Relaxed point defects in HgS2Li2 (C2/m)

Each is one defect in a periodic cell, named by the atoms that it adds and removes. Nearby atoms may have rearranged, and its site needn't be the most stable one. Unless it was free, the lattice is the bulk crystal's, which may come from another functional.

One S vacancy (Hg12Li24S23, charge +2), loosely relaxed in r2SCAN+rVV10:
59
Lattice="5.0134 6.5015 -6.9538 -5.0134 6.5015 6.9538 8.5828 6.5015 6.1043" pbc="T T T"
Li 2.806 4.397 -2.482
Li 2.811 8.594 -2.442
S 8.592 10.916 -2.388
Li 6.283 6.5 -2.304
S 5.255 8.65 -2.202
S 1.878 10.767 -2.018
S 1.725 6.494 -1.84
Hg 10.091 10.688 -0.586
Hg 12.371 13.142 -0.545
Hg 6.817 8.79 -0.426
Hg 3.462 10.845 -0.294
Hg 3.422 6.491 -0.198
Hg 0.05 8.622 -0.059
S 11.805 11.044 1.068
S 8.493 8.79 1.23
S 5.126 6.491 1.41
S 8.257 13.01 1.367
S 4.985 10.758 1.491
S 1.61 4.377 1.706
S 1.622 8.63 1.702
Li 10.56 12.992 1.887
Li 7.404 10.832 1.964
Li 7.381 15.165 1.976
Li 4.055 4.398 2.1
Li 4.072 8.599 2.089
Li 0.601 6.505 2.318
Li 4.839 13.001 2.281
Li 0.55 2.421 2.399
Li 0.538 10.586 2.376
Li 8.009 8.656 3.744
Li 7.852 12.99 3.841
Li 4.721 6.497 3.91
Li 4.445 10.749 3.94
Li 4.439 15.246 3.938
S 7.121 6.454 4.088
Li 1.166 4.39 4.189
Li 1.18 8.623 4.183
Li -2.352 6.514 4.386
S 6.934 10.776 4.398
S 3.645 12.997 4.429
S 6.936 15.203 4.405
S 3.585 8.573 4.564
S 0.234 10.855 4.742
S 0.144 6.508 4.772
S -3.162 8.742 4.944
Hg 8.631 10.861 6.035
Hg 5.225 13.014 6.205
Hg 1.817 6.499 6.438
Hg 4.976 8.882 6.455
Hg 1.765 10.728 6.543
Hg -1.561 8.658 6.658
S 6.759 13.025 8.005
S 6.774 8.491 8.071
S 3.472 10.702 8.188
S -0.039 8.747 8.443
Li 2.648 13.01 8.642
Li 5.92 15.176 8.649
Li 5.929 10.887 8.657
Li 3.037 10.799 10.735

One S vacancy (Hg12Li24S23, charge +1, atomic moments summing to 0.5 μB), loosely relaxed in r2SCAN+rVV10:
59
Lattice="5.0134 6.5015 -6.9538 -5.0134 6.5015 6.9538 8.5828 6.5015 6.1043" pbc="T T T"
Hg 4.824 6.521 -6.568
Li 2.776 4.367 -2.53
Li 2.779 8.646 -2.531
S 8.571 10.89 -2.386
S 5.247 8.647 -2.21
S 1.813 2.211 -1.974
S 1.821 10.805 -1.977
S 1.762 6.508 -1.921
Hg 10.219 10.872 -0.7
Hg 6.815 8.744 -0.431
Hg 3.413 10.863 -0.256
Hg 3.391 6.502 -0.214
S 11.769 10.928 1.085
S 8.414 8.674 1.297
S 8.291 13.006 1.334
S 5.03 6.499 1.477
S 4.978 10.768 1.5
S 1.57 4.352 1.702
S 1.575 8.662 1.703
Li 10.685 13.007 1.743
Li 7.451 10.805 1.924
Li 7.436 15.198 1.925
Li 4.012 4.384 2.11
Li 4.019 8.618 2.106
Li 0.539 2.307 2.323
Li 0.593 6.507 2.309
Li 0.54 10.703 2.323
Li 4.888 13.001 2.325
Li 7.95 8.631 3.795
Li 7.914 13.002 3.799
Li 4.616 6.502 3.94
Li 4.471 10.765 3.967
Li 4.467 15.239 3.968
Li 1.12 4.364 4.165
Li 1.122 8.647 4.168
Li -2.345 6.51 4.378
S 7.007 6.49 4.378
S 6.944 10.816 4.35
S 3.639 13.001 4.442
S 6.943 15.189 4.354
S 3.558 8.613 4.565
Li 1.251 13.005 4.55
S 0.231 10.865 4.746
S 0.144 6.505 4.761
Hg 8.583 10.862 6.043
Hg 8.585 15.141 6.045
Hg 5.185 8.647 6.274
Hg 5.155 13.008 6.278
Hg 1.801 6.499 6.44
Hg 1.795 10.766 6.527
Hg -1.609 8.642 6.7
S 6.748 8.591 8.036
S 6.742 13.012 8.027
S 3.403 10.817 8.247
S -0.044 8.735 8.455
Li 5.85 10.84 8.633
Li 5.84 15.185 8.629
Li 2.467 12.997 8.874
Li 2.952 10.863 10.75

One Hg vacancy (Hg11Li24S24, charge -2), relaxed in r2SCAN+rVV10:
59
Lattice="5.0134 6.5015 -6.9538 -5.0134 6.5015 6.9538 8.5828 6.5015 6.1043" pbc="T T T"
Li 5.614 8.512 -4.785
Li 2.824 4.314 -2.567
Li 2.825 8.685 -2.567
S 8.569 10.816 -2.388
S 5.267 8.564 -2.225
S 1.788 6.5 -2.07
S 1.812 2.215 -1.926
S 1.809 10.783 -1.927
Hg 10.396 11.05 -0.846
Hg 6.795 8.642 -0.423
Hg 3.384 6.499 -0.35
Hg 0.003 4.306 -0.002
Hg 0.002 8.694 -0.001
Hg 3.184 11.061 0.001
S 8.398 13 1.303
S 8.332 8.566 1.372
S 4.86 6.503 1.469
S 5.027 10.812 1.53
S 1.798 13.003 1.614
Li 10.905 13.003 1.625
S 1.564 4.301 1.753
S 1.561 8.703 1.754
Li 7.498 10.783 1.915
Li 7.502 15.219 1.914
Li 4.002 4.314 2.115
Li 7.196 6.5 2.071
Li 3.996 8.688 2.119
Li 0.598 10.995 2.168
Li 4.116 13.001 2.215
Li 0.663 6.501 2.365
Li 7.92 13 3.735
Li 4.468 6.502 3.885
Li 7.986 8.508 3.93
Li 4.584 10.814 3.983
Li 1.39 13.002 4.029
Li 4.581 15.19 3.982
Li 1.083 4.283 4.186
Li 1.084 8.718 4.185
S 7.021 10.798 4.346
S 7.019 15.2 4.347
Li -2.324 6.498 4.476
S 6.787 6.5 4.485
S 3.557 8.689 4.572
S 3.726 13.001 4.631
S 0.253 10.937 4.728
S 0.184 6.501 4.798
Hg 5.403 8.437 6.097
Hg 5.197 13.003 6.449
Hg 1.785 6.501 6.527
Hg 1.79 10.859 6.523
Hg -1.815 8.45 6.949
S 6.775 8.717 8.027
S 6.771 17.287 8.025
S 6.796 13.001 8.171
S 3.317 10.938 8.326
S 0.016 8.687 8.487
Li 5.758 10.814 8.666
Li 5.761 15.187 8.668
Li 2.969 10.99 10.886

One Hg vacancy (Hg11Li24S24, charge -1, atomic moments summing to 0.6 μB), relaxed in r2SCAN+rVV10:
59
Lattice="5.0134 6.5015 -6.9538 -5.0134 6.5015 6.9538 8.5828 6.5015 6.1043" pbc="T T T"
Li 5.628 8.537 -4.776
Li 2.789 4.321 -2.559
Li 2.785 8.679 -2.56
S 8.554 10.798 -2.37
S 5.229 8.577 -2.199
S 1.791 6.498 -2.021
S 1.804 10.81 -1.927
Hg 10.31 10.963 -0.773
Hg 6.793 8.669 -0.421
Hg 3.407 6.498 -0.3
Hg 3.278 10.963 -0.08
Hg 0.002 4.325 -0.003
S 11.789 10.809 1.07
S 8.365 8.574 1.349
S 8.399 12.999 1.306
S 4.908 6.502 1.524
S 5.039 10.797 1.513
S 1.801 13.004 1.663
Li 10.888 13.002 1.652
S 1.572 4.304 1.752
S 1.57 8.701 1.752
Li 7.518 10.788 1.92
Li 7.521 15.212 1.918
Li 7.277 6.497 1.977
Li 4.007 4.32 2.131
Li 4.004 8.68 2.134
Li 0.61 10.971 2.172
Li 4.165 13.002 2.152
Li 0.663 6.501 2.354
Li 7.92 13 3.747
Li 4.42 6.499 3.948
Li 7.974 8.53 3.927
Li 4.579 10.822 3.967
Li 4.577 15.181 3.969
Li 1.306 13.006 4.122
Li 1.063 4.29 4.183
Li 1.065 8.713 4.18
S 7.013 10.8 4.349
S 7.012 15.198 4.348
Li -2.305 6.5 4.448
S 6.784 6.498 4.438
S 3.544 8.704 4.587
S 3.675 13 4.576
S 0.185 6.502 4.794
S 0.219 10.928 4.75
S -3.205 8.693 5.03
Hg 8.581 15.177 6.103
Hg 5.308 8.537 6.179
Hg 5.176 13.004 6.4
Hg 1.785 6.5 6.527
Hg 1.791 10.833 6.521
Hg -1.728 8.536 6.875
S 6.78 8.692 8.027
S 6.792 13.003 8.121
S 3.355 10.925 8.299
S 0.031 8.704 8.47
Li 5.798 10.822 8.66
Li 5.796 15.181 8.66
Li 2.956 10.965 10.877

One interstitial S atom (Hg12Li24S25, charge -2), loosely relaxed in r2SCAN+rVV10:
61
Lattice="5.0134 6.5015 -6.9538 -5.0134 6.5015 6.9538 8.5828 6.5015 6.1043" pbc="T T T"
Li 5.535 8.794 -4.574
Li 6.008 10.792 -2.553
Li 2.734 4.342 -2.509
Li 2.849 8.715 -2.437
S 8.557 10.822 -2.388
S 5.278 8.426 -2.235
S 1.788 6.512 -1.97
S 1.774 10.824 -1.903
Hg 10.168 10.824 -0.663
Hg 6.791 8.713 -0.415
Hg 6.754 12.917 -0.374
Hg 3.379 6.561 -0.228
Hg 0.026 4.328 -0.024
Hg 2.911 10.948 0.208
S 5.593 10.757 0.868
S 11.766 10.852 1.079
S 8.533 8.569 1.266
S 8.478 13.112 1.3
S 1.326 13.368 1.4
S 4.928 6.565 1.531
S 1.472 8.375 1.578
S 1.574 4.322 1.773
Li 7.367 6.499 1.775
Li 10.931 13.034 1.782
Li 7.368 15.197 1.844
Li 7.739 10.826 1.87
Li 4.038 4.321 2.099
Li 4.157 8.969 2.133
Li 0.641 10.796 2.215
Li 4.572 12.703 2.259
Li 0.62 6.383 2.419
S 2.941 11.043 2.64
Li 7.935 8.633 3.621
Li 7.94 13.038 3.692
Li 4.4 6.518 3.932
Li 1.411 12.845 3.912
Li 4.466 15.139 3.986
S 6.805 6.485 4.136
Li 1.229 8.733 4.083
Li 4.648 10.784 4.299
S 7.085 10.828 4.269
S 6.909 15.211 4.256
Li -2.21 6.472 4.54
S 3.642 8.636 4.71
S 0.114 10.843 4.743
S 0.219 6.619 4.777
S 3.785 12.989 4.771
S -3.22 8.689 4.995
Hg 8.252 6.787 5.919
Hg 8.457 14.991 6.01
Hg 1.767 10.859 6.414
Hg 5.072 8.545 6.542
Hg 5.197 13.151 6.6
Hg -1.742 8.525 6.849
S 6.727 8.755 8.196
S 3.328 10.836 8.2
S 6.832 12.952 8.26
S -0.078 8.577 8.531
Li 5.764 10.866 8.758
Li 5.96 15.157 8.758
Li 2.944 10.863 10.68

One interstitial S atom (Hg12Li24S25, charge -1, atomic moments summing to 0.7 μB), loosely relaxed in r2SCAN+rVV10:
61
Lattice="5.0134 6.5015 -6.9538 -5.0134 6.5015 6.9538 8.5828 6.5015 6.1043" pbc="T T T"
Li 5.45 8.814 -4.521
Li 2.743 8.691 -2.561
Li 6.076 10.778 -2.647
Li 2.805 4.296 -2.487
S 8.556 10.848 -2.333
S 1.622 10.794 -2.185
S 5.171 8.583 -2.125
S 1.829 6.49 -1.991
Hg 10.183 10.8 -0.638
Hg 6.744 8.757 -0.34
Hg 6.691 12.746 -0.278
Hg 3.395 6.543 -0.244
Hg 2.772 11.052 -0.192
Hg 0.067 4.35 0.1
S 11.794 10.822 1.083
S 8.58 8.507 1.229
S 8.444 13.113 1.313
S 4.92 6.542 1.529
S 5.774 10.529 1.457
S 1.236 13.314 1.567
S 1.472 8.478 1.736
Li 10.911 12.989 1.737
Li 7.351 6.493 1.809
S 1.605 4.317 1.885
Li 7.383 15.206 1.886
S 3.343 11.347 2.033
Li 4.031 4.351 2.139
Li 4.012 8.837 2.06
Li 8.066 10.814 2.059
Li 0.788 10.855 2.28
Li 5.012 12.923 2.397
Li 0.616 6.399 2.474
Li 7.958 8.606 3.658
Li 8.021 13.046 3.792
Li 4.367 6.551 3.936
Li 4.79 10.706 4.039
Li 4.425 15.165 3.994
Li 1.292 13.049 4.083
S 6.778 6.521 4.194
Li 1.046 8.623 4.229
S 6.918 15.168 4.344
Li -2.313 6.449 4.372
S 7.204 10.824 4.363
S 3.503 8.708 4.564
S 3.763 12.919 4.596
S 0.202 10.9 4.656
S 0.11 6.428 4.91
S -3.187 8.626 5.012
Hg 8.165 6.734 6.056
Hg 8.466 15.062 6.122
Hg 4.965 8.619 6.398
Hg 1.761 10.849 6.403
Hg 5.131 13.089 6.48
Hg -1.774 8.455 6.915
S 6.645 8.709 8.055
S 6.825 12.96 8.118
S 3.282 10.842 8.199
S -0.055 8.678 8.531
Li 5.737 10.86 8.548
Li 5.977 15.143 8.729
Li 2.79 10.869 10.673

One interstitial Li atom (Hg12Li25S24, charge +1), relaxed in r2SCAN+rVV10:
61
Lattice="5.0134 6.5015 -6.9538 -5.0134 6.5015 6.9538 8.5828 6.5015 6.1043" pbc="T T T"
Li 5.585 8.698 -4.595
Li 5.939 6.5 -2.738
Li 2.665 4.339 -2.542
Li 2.666 8.658 -2.545
S 8.682 10.886 -2.464
S 5.122 8.706 -2.124
S 1.788 10.852 -1.964
S 1.69 6.499 -1.937
Hg 13.552 13.001 -0.845
Hg 10.299 10.749 -0.716
Hg 6.75 8.649 -0.422
Hg 3.324 6.5 -0.241
Hg 3.329 10.853 -0.196
Li 5.711 13.005 0.561
S 11.745 10.868 1.122
S 8.186 13.005 1.245
S 8.388 8.705 1.273
S 5.033 6.502 1.386
S 4.889 10.954 1.583
Li 10.615 13.001 1.689
S 1.565 4.358 1.768
S 1.565 8.644 1.766
S 1.447 13.001 1.816
Li 7.38 10.822 1.886
Li 7.375 15.184 1.887
Li 4.021 4.326 2.004
Li 4.021 8.676 2.007
Li 3.723 12.997 2.336
Li 0.595 6.501 2.45
Li 0.57 10.804 2.359
Li 7.96 8.68 3.739
Li 4.758 6.502 3.762
Li 7.846 13 3.77
Li 4.519 10.905 4.03
Li 4.515 15.09 4.033
Li 1.063 4.329 4.217
Li 1.067 8.672 4.218
S 7.044 6.499 4.297
Li -2.218 6.499 4.377
S 6.952 10.814 4.383
S 6.951 15.188 4.385
S 3.665 8.613 4.493
S 3.452 12.996 4.717
S 0.107 10.794 4.831
S 0.241 6.502 4.975
S -3.226 8.646 4.99
Hg 2.647 6.491 5.772
Hg 8.562 10.88 6.124
Hg 8.564 15.122 6.121
Hg 5.277 8.748 6.245
Hg 5.129 12.998 6.379
Hg 1.735 10.854 6.533
Hg -1.687 8.643 6.76
S 6.731 8.634 8.075
S 6.778 13.002 8.054
S 3.374 10.797 8.229
S -0.13 8.546 8.542
Li 5.835 10.823 8.661
Li 5.834 15.179 8.66
Li 2.528 13.002 8.833
Li 2.947 10.821 10.692

One interstitial Hg atom (Hg13Li24S24, charge +2), loosely relaxed in r2SCAN+rVV10:
61
Lattice="5.0134 6.5015 -6.9538 -5.0134 6.5015 6.9538 8.5828 6.5015 6.1043" pbc="T T T"
Li 5.546 8.68 -4.568
Li 5.923 6.5 -2.713
Li 2.633 4.323 -2.555
Li 2.632 8.672 -2.558
S 8.707 10.89 -2.493
S 5.103 8.714 -2.099
S 1.686 6.498 -1.951
S 1.765 10.863 -1.959
Hg 10.359 10.712 -0.754
Hg 13.556 12.999 -0.847
Hg 6.757 8.655 -0.422
Hg 3.367 6.499 -0.326
Hg 3.155 10.709 -0.089
Hg 5.567 13.002 0.385
S 11.744 10.861 1.12
S 5.06 6.502 1.326
S 8.405 8.712 1.26
S 8.194 12.999 1.276
S 1.564 4.313 1.738
S 1.563 8.689 1.735
S 4.806 10.885 1.656
Li 10.683 13 1.696
S 1.432 13.003 1.826
Li 7.402 10.797 1.916
Li 7.402 15.202 1.916
Li 3.991 4.436 1.991
Li 3.988 8.566 1.991
Li 0.659 6.502 2.301
Li 0.535 10.825 2.383
Li 3.665 12.997 2.415
Li 4.829 6.502 3.691
Li 7.961 8.676 3.73
Li 7.844 12.998 3.825
Li 4.509 10.938 4.12
Li 4.506 15.063 4.121
Li 1.097 4.3 4.206
Li 1.094 8.702 4.202
S 7.061 6.497 4.288
Li -2.17 6.499 4.425
S 6.933 10.81 4.381
S 6.932 15.187 4.379
S 3.691 8.614 4.459
S 0.304 6.501 4.841
S 3.433 12.998 4.782
S 0.089 10.789 4.853
S -3.251 8.633 4.99
Hg 2.942 6.503 5.729
Hg 8.541 10.891 6.118
Hg 8.543 15.111 6.112
Hg 5.343 8.792 6.2
Hg 5.122 13 6.44
Hg 1.741 10.844 6.534
Hg -1.862 8.79 6.872
S 6.729 8.641 8.071
S 6.816 13.001 8.063
S 3.391 10.786 8.216
S -0.21 8.613 8.612
Li 5.858 10.83 8.671
Li 5.858 15.172 8.667
Li 2.567 13 8.827
Li 2.949 10.821 10.685

S in place of one Li atom (Hg12Li23S25, charge +1), loosely relaxed in r2SCAN+rVV10:
60
Lattice="5.0134 6.5015 -6.9538 -5.0134 6.5015 6.9538 8.5828 6.5015 6.1043" pbc="T T T"
Li 5.574 8.896 -4.437
S 5.347 6.241 -3.119
Li 2.633 4.308 -2.594
Li 2.71 8.683 -2.525
S 8.611 10.856 -2.413
S 5.096 9.094 -2.024
S 1.83 6.487 -1.907
S 1.758 10.862 -1.902
Hg 13.347 12.925 -0.669
Hg 10.12 10.799 -0.621
Hg 6.823 8.637 -0.48
Hg 3.485 10.83 -0.277
Hg 3.421 6.515 -0.157
Hg 0.058 4.343 -0.016
S 11.743 10.824 1.085
S 8.423 8.648 1.272
S 8.423 12.99 1.286
S 5.078 6.501 1.507
S 4.996 10.936 1.549
S 1.691 8.568 1.589
S 1.655 4.359 1.724
Li 10.863 13.003 1.76
Li 7.444 10.809 1.875
Li 7.396 15.152 1.868
S 1.379 12.88 2.041
Li 4.14 4.326 2.124
Li 4.187 8.707 2.097
Li 0.511 10.531 2.07
Li 0.638 6.484 2.284
Li 4.027 12.973 2.314
Li 7.97 8.645 3.747
Li 7.937 12.979 3.699
Li 4.575 6.507 3.957
Li 1.376 8.554 4.008
Li 4.649 10.857 3.996
Li 4.486 15.166 4.051
Li 1.221 4.548 4.22
S 6.995 6.501 4.35
S 6.958 15.126 4.331
Li -2.252 6.484 4.418
S 7.05 10.818 4.355
S 3.672 8.724 4.546
S 0.27 10.791 4.608
S 3.554 12.953 4.745
S 0.207 6.663 4.778
S -3.191 8.648 5.031
Hg 8.637 15.067 5.972
Hg 5.214 8.679 6.334
Hg 2.081 10.957 6.272
Hg 5.31 12.98 6.305
Hg 1.764 6.54 6.553
Hg -1.634 8.626 6.781
S 6.792 8.633 8.08
S 6.839 12.971 8.086
S 3.395 10.773 8.243
S -0.084 8.584 8.54
Li 5.834 15.103 8.642
Li 5.812 10.836 8.695
Li 2.51 12.969 8.817
Li 2.885 10.817 10.71

S in place of one Li atom (Hg12Li23S25, charge -1), loosely relaxed in r2SCAN+rVV10:
60
Lattice="5.0134 6.5015 -6.9538 -5.0134 6.5015 6.9538 8.5828 6.5015 6.1043" pbc="T T T"
Li 5.62 8.589 -4.348
Li 2.689 4.37 -2.627
Li 2.648 8.665 -2.567
S 8.57 10.776 -2.373
S 1.805 2.213 -1.998
S 1.781 6.498 -1.979
S 5.004 8.947 -1.933
S 1.748 10.844 -1.927
Hg 10.149 10.823 -0.633
Hg 6.819 8.568 -0.493
Hg 3.438 6.493 -0.305
Hg 6.712 12.988 -0.271
Hg 3.458 10.793 -0.241
Hg 0.073 4.198 0.046
Hg 0.047 8.699 0.033
S 1.713 13.457 0.941
S 11.801 10.887 1.046
S 8.417 8.66 1.264
S 8.394 12.968 1.376
S 4.948 6.475 1.49
S 4.943 10.929 1.626
Li 10.867 13.023 1.702
S 1.608 4.281 1.83
S 1.62 8.678 1.792
Li 7.391 10.797 1.931
Li 7.394 15.156 1.925
Li 4.062 4.249 2.122
Li 4.083 8.702 2.119
Li 0.731 6.479 2.365
Li 3.854 12.964 2.374
Li 0.548 10.711 2.568
S 1.398 12.843 2.877
Li 7.919 8.622 3.661
Li 7.922 12.962 3.809
Li 4.365 6.472 3.925
S 6.772 6.449 4.116
Li 4.579 10.848 4.072
Li 4.562 15.117 4.069
Li 1.133 4.387 4.259
Li 1.196 8.595 4.262
S 7.038 10.762 4.417
S 7.02 15.159 4.408
Li -2.262 6.52 4.506
S 3.596 8.677 4.588
S 0.194 6.51 4.871
S 3.676 12.975 4.892
S 0.069 10.595 4.98
Hg 8.413 6.505 5.759
Hg 5.165 8.662 6.349
Hg 1.893 10.958 6.428
Hg 5.37 12.981 6.476
Hg -1.384 8.844 6.585
S 6.769 8.672 8.075
S 3.421 10.8 8.241
S 6.921 13.011 8.233
S -0.04 8.544 8.573
Li 5.866 10.859 8.73
Li 2.409 12.976 8.74
Li 5.867 15.169 8.679
Li 2.871 10.814 10.634

S in place of one Li atom (Hg12Li23S25, charge -3), loosely relaxed in r2SCAN+rVV10:
60
Lattice="5.0134 6.5015 -6.9538 -5.0134 6.5015 6.9538 8.5828 6.5015 6.1043" pbc="T T T"
Li 5.521 8.461 -4.612
Li 3.339 6.549 -3.943
Li 2.043 8.694 -2.754
Li 6.234 10.711 -2.693
Li 2.737 4.27 -2.568
S 5.169 7.406 -2.518
S 8.763 10.897 -2.408
S 4.294 9.286 -2.342
S 1.748 6.399 -1.968
S 1.592 10.991 -1.93
Hg 6.781 9.094 -0.523
Hg 3.538 6.497 -0.385
Hg 10.074 10.846 -0.395
Hg 6.677 12.799 -0.367
Hg 3.311 10.775 -0.176
Hg 0.005 4.231 0.047
Hg 0.008 8.686 0.003
S 8.375 12.878 1.251
S 5.009 6.476 1.473
S 8.815 8.648 1.452
S 1.641 12.945 1.493
S 4.893 10.924 1.646
Li 7.486 6.677 1.744
S 1.606 8.651 1.732
S 1.627 4.139 1.776
Li 7.416 10.616 1.801
Li 7.476 15.139 1.788
Li 4.084 8.666 2.05
Li 4.108 4.304 2.118
Li 0.809 6.387 2.313
Li 3.952 13.025 2.299
Li 0.785 10.913 2.484
Li 8.179 8.676 3.714
Li 7.918 12.895 3.684
Li 4.563 6.517 3.876
Li 4.575 10.824 4.061
Li 4.586 15.155 4.12
S 6.959 6.627 4.222
Li 1.145 8.528 4.193
S 7.075 15.127 4.3
Li -2.183 6.471 4.416
S 3.546 8.632 4.443
S 7.041 10.74 4.36
S 0.22 6.388 4.734
S 3.613 12.96 4.741
S 0.161 10.568 4.803
S -3.036 8.611 5.068
Hg 5.125 8.452 6.18
Hg 1.845 10.956 6.392
Hg 5.244 13.063 6.427
Hg -1.533 8.611 6.875
S 6.578 8.674 7.981
S 6.939 12.938 8.084
S 6.904 17.33 8.081
S 3.364 10.884 8.22
S 0.04 8.607 8.642
Li 5.828 10.856 8.684
Li 6.103 15.141 8.771
Li 2.715 10.898 10.59
Hg 3.643 12.962 12.812

S in place of one Li atom (Hg12Li23S25, charge +2, atomic moments summing to 0.7 μB), loosely relaxed in r2SCAN+rVV10:
60
Lattice="5.0134 6.5015 -6.9538 -5.0134 6.5015 6.9538 8.5828 6.5015 6.1043" pbc="T T T"
S 5.14 6.3 -3.223
Li 2.556 4.289 -2.6
Li 2.647 8.676 -2.536
S 8.612 10.849 -2.413
S 5.163 8.847 -2.061
S 1.83 6.479 -1.904
S 1.78 10.862 -1.898
Hg 13.388 12.979 -0.679
Hg 10.146 10.78 -0.64
Hg 6.858 8.61 -0.428
Hg 6.79 13.016 -0.41
Hg 3.402 10.877 -0.193
Hg 3.402 6.482 -0.142
Hg 0.041 4.339 -0.024
S 11.745 10.798 1.091
S 8.448 8.639 1.309
S 8.416 13.003 1.289
S 5.093 6.516 1.498
S 5.002 10.885 1.522
S 1.666 8.592 1.646
S 1.665 4.36 1.7
Li 10.819 12.984 1.734
Li 7.477 10.816 1.886
Li 7.384 15.161 1.853
Li 4.166 4.339 2.116
Li 4.148 8.685 2.121
Li 0.518 10.553 2.091
S 1.396 12.925 2.063
Li 0.649 6.474 2.293
Li 4.137 12.98 2.282
Li 0.586 2.396 2.379
Li 7.947 12.987 3.706
Li 7.948 8.643 3.772
Li 4.558 6.523 3.976
Li 4.649 10.84 3.989
Li 4.502 15.191 4.009
Li 1.324 8.512 4.065
Li 1.257 4.472 4.158
S 7.035 10.823 4.345
S 6.964 15.125 4.347
Li -2.243 6.48 4.405
S 6.992 6.487 4.368
S 3.624 8.75 4.578
S 0.284 10.987 4.664
S 3.569 12.976 4.687
S 0.206 6.549 4.782
S -3.202 8.614 5.03
Hg 8.606 15.068 6.035
Hg 2.161 11.151 6.296
Hg 5.335 13.012 6.267
Hg 5.173 8.679 6.356
Hg -1.631 8.632 6.767
S 6.795 8.624 8.078
S 6.848 12.968 8.064
S 3.413 10.769 8.277
S -0.068 8.609 8.502
Li 5.86 15.085 8.647
Li 5.827 10.853 8.669
Li 2.54 12.96 8.877
Li 2.89 10.806 10.741

S in place of one Hg atom (Hg11Li24S25, charge +2), loosely relaxed in r2SCAN+rVV10:
60
Lattice="5.0134 6.5015 -6.9538 -5.0134 6.5015 6.9538 8.5828 6.5015 6.1043" pbc="T T T"
Li 5.652 8.685 -4.595
Li 2.791 8.577 -2.513
Li 2.655 4.289 -2.434
Li 6.124 6.459 -2.394
S 8.609 10.803 -2.311
S 5.24 8.648 -2.183
S 1.91 10.738 -2.002
S 1.821 6.449 -1.845
Hg 10.159 10.83 -0.541
Hg 6.817 8.737 -0.429
Hg 6.864 12.967 -0.386
S 0.307 1.122 -0.329
Hg 3.43 10.806 -0.22
Hg 3.41 6.487 -0.097
S 1.314 13.067 1.059
S 11.65 10.643 1.264
S 8.455 13.041 1.345
S 8.221 8.682 1.47
S 5.011 10.878 1.534
S 1.614 4.332 1.737
S 4.999 6.508 1.673
S 1.607 8.734 1.712
Li 10.904 12.906 1.78
Li 4.004 8.727 2.042
Li 7.512 10.923 1.988
Li 7.538 15.199 1.963
Li 4.063 4.284 2.139
Li 0.417 10.83 2.183
Li 4.323 13.05 2.219
Li 0.64 6.534 2.278
Li 6.723 8.683 3.476
Li 3.875 6.488 3.811
Li 7.964 13.07 3.806
Li 4.503 10.887 3.974
Li 4.57 15.187 4.046
Li 1.265 8.716 4.125
Li 1.122 4.336 4.176
Li -2.075 6.262 4.313
S 6.953 10.926 4.404
S 6.994 15.241 4.371
S 3.528 13.034 4.519
S 3.729 8.709 4.56
S 7.505 6.608 4.744
S 0.301 6.58 4.781
S 0.159 10.762 4.818
S -3.154 8.306 5.11
Hg 8.548 10.897 6.141
Hg 8.583 15.17 6.1
Hg 5.184 12.895 6.225
Hg 5.183 8.586 6.419
Hg 1.801 10.733 6.543
Hg -1.314 8.555 6.641
S 6.777 12.952 7.981
S 6.782 8.568 8.13
S 3.422 10.854 8.252
S 0.09 8.7 8.513
Li 5.609 14.998 8.515
Li 5.884 10.745 8.621
Li 2.426 12.962 8.64
Li 3.127 10.828 10.791

S in place of one Hg atom (Hg11Li24S25, charge +1, atomic moments summing to 0.6 μB), loosely relaxed in r2SCAN+rVV10:
60
Lattice="5.0134 6.5015 -6.9538 -5.0134 6.5015 6.9538 8.5828 6.5015 6.1043" pbc="T T T"
Li 5.516 8.68 -4.604
Li 2.734 4.408 -2.606
Li 6.112 6.472 -2.63
Li 2.699 8.688 -2.513
S 8.589 10.756 -2.39
S 5.171 8.628 -2.155
S 1.852 10.875 -1.985
S 1.797 6.513 -1.909
Hg 10.143 10.852 -0.631
Hg 6.788 8.718 -0.439
Hg 6.762 12.991 -0.363
Hg 3.396 6.494 -0.171
Hg 3.397 10.849 -0.234
Hg 0.009 4.338 0.019
Hg 0.012 8.596 -0.001
S 0.453 0.763 0.1
S 11.709 10.852 1.109
S 8.355 8.637 1.328
S 8.383 13.005 1.34
S 4.988 10.885 1.502
S 4.946 6.477 1.627
Li 7.343 6.502 1.621
S 1.361 12.759 1.61
S 1.624 8.598 1.727
Li 10.831 13.033 1.707
S 1.603 4.27 1.753
Li 7.459 10.833 1.938
Li 7.458 15.186 1.952
Li 4.064 4.249 2.094
Li 4.102 8.72 2.105
Li 3.994 13.018 2.099
Li 0.618 6.447 2.303
Li 0.442 10.623 2.287
Li 3.784 6.482 3.769
Li 8.041 8.682 3.782
Li 7.923 12.995 3.778
Li 8.072 17.318 3.914
Li 4.574 10.857 3.953
Li 4.559 15.132 3.956
Li 1.107 4.292 4.183
Li 1.198 8.632 4.169
Li -2.204 6.513 4.333
S 7.006 10.8 4.377
S 6.983 15.189 4.382
S 3.54 12.99 4.525
S 3.634 8.71 4.577
S 0.247 6.488 4.772
S -3.082 8.724 4.838
S 0.211 10.777 4.78
S 7.54 6.495 5.154
Hg 5.169 12.975 6.242
Hg 5.201 8.628 6.338
Hg 1.832 10.769 6.508
Hg -1.474 8.747 6.563
S 6.778 13 7.966
S 6.689 8.722 8.15
S 3.344 10.879 8.326
S -0.016 8.614 8.419
Li 5.831 15.167 8.546
Li 5.793 10.872 8.65
